Relaxed structures from a DFT study of the reaction O-H* + Si(nPr)Cl3 → O-Si(nPr)Cl2* + HCl (first ligand exchange) on amorphous SiO2 with 4.1 OH per nm²

They can include metastable forms and reference structures, such as a clean host or a free molecule. Learned potentials proposed many of the starting structures, and made any amorphous part.

A slab (C3Cl2H18O60Si30), relaxed in r2SCAN+rVV10 with the first 34 atoms held:
113
Lattice="12.0481 0 0 -0.1842 12.0409 0 0 0 30" pbc="T T F"
H 6.495 8.504 6
H 1.397 2.37 6.221
H 5.891 4.253 6.189
H 11.44 11.547 6.235
O 0.269 11.591 6.618
O 0.771 2.226 6.933
O 8.161 3.645 7.092
H 10.633 4.226 7.212
Si 6.606 3.958 7.436
Si 6.571 8.685 7.449
Si 0.771 0.764 7.654
O 7.192 10.182 7.744
H 2.94 4.14 7.884
Si 9.444 3.98 8.027
O 5.941 2.668 8.148
O 7.549 7.546 8.092
O 5.076 8.57 8.086
O 2.237 0.405 8.21
O 6.488 5.182 8.481
O 9.145 0.083 8.704
O 11.695 0.874 8.784
O 9.067 5.368 8.81
O 3.884 10.753 8.875
O 9.703 2.679 8.951
Si 7.654 6.183 8.968
Si 7.948 10.878 9.001
Si 3.326 0.06 9.346
Si 10.2 1.178 9.301
Si 4.285 9.267 9.312
O 8.806 9.659 9.647
O 2.968 8.441 9.835
O 6.863 11.426 10.101
O 5.329 9.28 10.562
O 2.308 11.819 10.685
Si 3.019 4.299 9.329
O 3.018 5.894 9.455
O 4.47 1.164 9.659
Si 5.361 2.514 9.665
O 4.39 3.75 9.988
O 1.815 3.593 10.154
O 7.312 6.426 10.53
Si 2.85 7.019 10.572
O 6.529 2.605 10.803
O 10.338 1.094 10.904
Si 9.201 9.471 11.215
O 1.407 6.78 11.274
O 11.733 3.277 11.53
O 10.676 10.009 11.517
O 4.138 7.026 11.573
Si 1.302 3.316 11.669
O 9 7.958 11.711
Si 7.102 11.48 11.702
O 9.036 3.179 11.751
Si 10.454 2.374 11.901
Si 4.961 8.399 11.912
Si 7.612 2.433 11.994
Si 7.655 7.079 11.96
Si 2.007 0.282 12.144
O 7.943 0.853 12.086
O 8.177 10.356 12.104
O 1.95 1.917 12.216
O 0.325 11.798 12.384
O 6.408 7.991 12.498
O 1.692 4.576 12.642
Si 1.171 6.125 12.749
O 5.852 11.276 12.704
Si 11.407 10.6 12.835
O 3.967 9.25 12.854
O 7.947 6.016 13.133
O 11.711 6.153 13.345
O 2.763 11.616 13.265
O 10.707 1.863 13.401
O 0.2 9.347 13.405
O 7.139 2.786 13.509
O 1.957 7.193 13.705
O 10.323 11.273 13.874
Si 3.359 10.269 13.959
Si 5.958 11.215 14.35
Si 1.153 8.456 14.38
H 7.988 10.265 14.378
Si 10.329 0.741 14.496
Si 8.289 6.345 14.701
O 9.707 7.137 14.743
Si 7.37 1.85 14.828
O 7.139 10.208 14.834
O 6.28 0.679 14.889
O 8.813 1.126 14.95
Si 11.214 6.565 14.868
O 2.277 9.495 14.888
O 4.572 10.668 14.937
H 6.99 8.13 15.202
O 7.122 7.196 15.417
O 0.148 7.747 15.433
Cl 4.174 3.365 15.549
O 8.572 4.976 15.515
H 7.903 4.304 15.718
O 11.336 0.784 15.755
O 11.294 5.293 15.859
H 10.423 4.887 15.992
O 7.074 2.827 16.103
H 11.467 1.611 16.222
Si 5.683 3.185 16.919
H 6.172 5.536 17.104
C 5.92 4.759 17.837
H 3.825 5.254 18.02
Cl 5.255 1.623 18.157
H 6.802 4.645 18.479
H 5.127 7.327 18.564
C 4.707 5.204 18.664
C 4.937 6.561 19.318
H 4.49 4.452 19.428
H 4.068 6.869 19.902
H 5.8 6.531 19.987
